Relaxed surfaces of Pd5Li6As (P-62m)

Miller indices refer to the conventional cell with roughly a = 4.7 Å, c = 8.5 Å. A slab's termination, or an adsorbate's site, needn't be the most stable one. Unless it was free, the lattice is the bulk crystal's, which may come from another functional.

A (0001) slab (4 As, 24 Li and 20 Pd atoms), relaxed in r2SCAN with the first 18 atoms held:
48
Lattice="4.802 0 0 0 8.3172 0 0 0 30.982" pbc="T T F"
As 0 0 13.363
Pd 2.401 1.386 13.363
Pd 0 2.772 13.363
As 2.401 4.159 13.363
Pd 0 5.545 13.363
Pd 2.401 6.931 13.363
Li 1.56 0 15.491
Li 4.022 1.351 15.491
Li 1.621 2.807 15.491
Li 3.961 4.159 15.491
Li 1.621 5.51 15.491
Li 4.022 6.966 15.491
Pd 0 0 17.538
Pd 2.401 1.386 17.538
Pd 0 2.772 17.538
Pd 2.401 4.159 17.538
Pd 0 5.545 17.538
Pd 2.401 6.931 17.538
Li 1.074 0.949 7.237
Li 3.377 3.037 7.265
Li 3.814 6.795 7.297
Pd 2.462 1.399 9.196
Pd 0.073 2.752 9.196
Pd 2.395 4.2 9.179
Pd 0.001 5.509 9.223
Pd 2.333 6.95 9.236
Pd 4.776 8.3 9.172
Li 1.557 0.02 11.232
Li 4.034 1.36 11.236
Li 1.642 2.818 11.22
Li 3.953 4.144 11.205
Li 1.616 5.516 11.237
Li 4.009 6.943 11.207
Li 1.565 0.072 19.523
Li 3.94 4.115 19.549
Li 1.658 5.601 19.53
Li 4.086 6.882 19.471
Li 3.932 1.25 19.76
Li 1.511 2.927 19.837
Pd 2.65 7.082 21.544
Pd 0.177 5.371 21.612
As 0.173 7.907 21.724
Pd 1.666 1.4 21.818
Pd 4.038 2.754 21.756
As 2.53 4.571 21.96
Li 3.618 0.847 23.353
Li 1.064 3.231 23.43
Li 1.356 6.491 23.58

A (0001) slab (4 As, 24 Li and 20 Pd atoms), relaxed in r2SCAN with the first 24 atoms held:
48
Lattice="4.802 0 0 0 8.3172 0 0 0 28.8536" pbc="T T F"
Li 1.56 0 11.234
Li 4.022 1.351 11.234
Li 1.621 2.807 11.234
Li 3.961 4.159 11.234
Li 1.621 5.51 11.234
Li 4.022 6.966 11.234
As 0 0 13.363
Pd 2.401 1.386 13.363
Pd 0 2.772 13.363
As 2.401 4.159 13.363
Pd 0 5.545 13.363
Pd 2.401 6.931 13.363
Li 1.56 0 15.491
Li 4.022 1.351 15.491
Li 1.621 2.807 15.491
Li 3.961 4.159 15.491
Li 1.621 5.51 15.491
Li 4.022 6.966 15.491
Pd 0 0 17.538
Pd 2.401 1.386 17.538
Pd 0 2.772 17.538
Pd 2.401 4.159 17.538
Pd 0 5.545 17.538
Pd 2.401 6.931 17.538
Li 1.604 0.002 7.222
Li 3.997 1.394 7.223
Li 1.595 2.77 7.222
Li 4.006 4.161 7.222
Li 1.595 5.552 7.222
Li 3.997 6.928 7.223
Pd 0.003 0 9.137
Pd 2.404 4.159 9.137
Pd 2.404 1.386 9.182
Pd 0.003 2.773 9.183
Pd 0.003 5.545 9.182
Pd 2.404 6.931 9.182
Li 1.74 0.018 19.531
Li 3.877 4.167 19.539
Li 1.608 5.507 19.54
Li 4.035 1.344 19.559
Li 4.244 6.997 19.955
Li 1.395 2.877 20.066
Pd 3.569 2.624 21.595
Pd 4.726 5.125 21.644
Pd 2.221 6.797 21.562
Pd 1.073 0.959 21.692
As 3.572 0.323 22.192
As 2.236 4.502 22.161

A (10-11) slab (6 As, 36 Li and 30 Pd atoms), relaxed in r2SCAN with the first 26 atoms held:
72
Lattice="4.802 0 0 0 18.6583 0 0 0 25.4478" pbc="T T F"
Pd 0 7.475 10.863
Pd 2.401 16.805 10.863
Li 4.022 5.041 11.16
Li 1.621 14.37 11.16
Pd 0 2.502 11.483
Pd 2.401 11.831 11.483
Li 1.56 9.308 11.775
Li 3.961 18.637 11.775
Pd 2.401 6.857 12.103
Pd 0 16.187 12.103
Li 1.621 4.391 12.463
Li 4.022 13.721 12.463
As 2.401 1.884 12.724
As 0 11.213 12.724
Li 4.022 8.706 12.985
Li 1.621 18.035 12.985
Pd 0 6.24 13.344
Pd 2.401 15.569 13.344
Li 3.961 3.789 13.673
Li 1.56 13.118 13.673
Pd 0 1.266 13.965
Pd 2.401 10.595 13.965
Li 1.621 8.056 14.288
Li 4.022 17.386 14.288
Pd 2.401 5.622 14.585
Pd 0 14.951 14.585
Li 2.375 8.71 7.211
Li 4.131 15.827 7.202
Pd 0.112 18.358 7.24
Li 1.788 1.752 7.311
Li 4.541 11.162 7.447
As 2.607 4.051 8.18
Pd 1.047 13.575 8.151
As 3.426 13.281 8.305
Li 4.061 6.351 8.372
Pd 2.508 18.072 8.39
Pd 0.08 8.858 8.525
Li 1.738 15.821 8.602
Li 4.08 1.409 8.977
Pd 0.169 3.817 8.978
Li 2.017 11.047 9.071
Pd 2.45 8.226 9.682
Pd 0.028 17.445 9.682
Li 1.676 5.807 9.797
Li 4.114 15.04 9.94
Pd 4.72 12.448 10.333
Li 1.637 0.674 10.396
Pd 2.442 3.095 10.396
Li 4.104 10.013 10.517
Li 4.104 12.413 14.931
Pd 2.442 0.673 15.051
Li 1.637 3.094 15.051
Pd 4.72 9.978 15.115
Li 4.114 7.386 15.508
Li 1.676 16.619 15.651
Pd 0.028 4.982 15.766
Pd 2.45 14.2 15.766
Li 2.017 11.379 16.376
Li 4.08 2.359 16.471
Pd 0.169 18.61 16.469
Li 1.738 6.605 16.846
Pd 0.08 13.568 16.923
Pd 2.508 4.354 17.057
As 3.426 9.145 17.142
Li 4.061 16.075 17.076
Pd 1.047 8.851 17.296
As 2.607 18.375 17.268
Li 4.541 11.264 18.001
Li 1.788 2.015 18.136
Pd 0.112 4.069 18.208
Li 4.131 6.599 18.245
Li 2.375 13.717 18.236
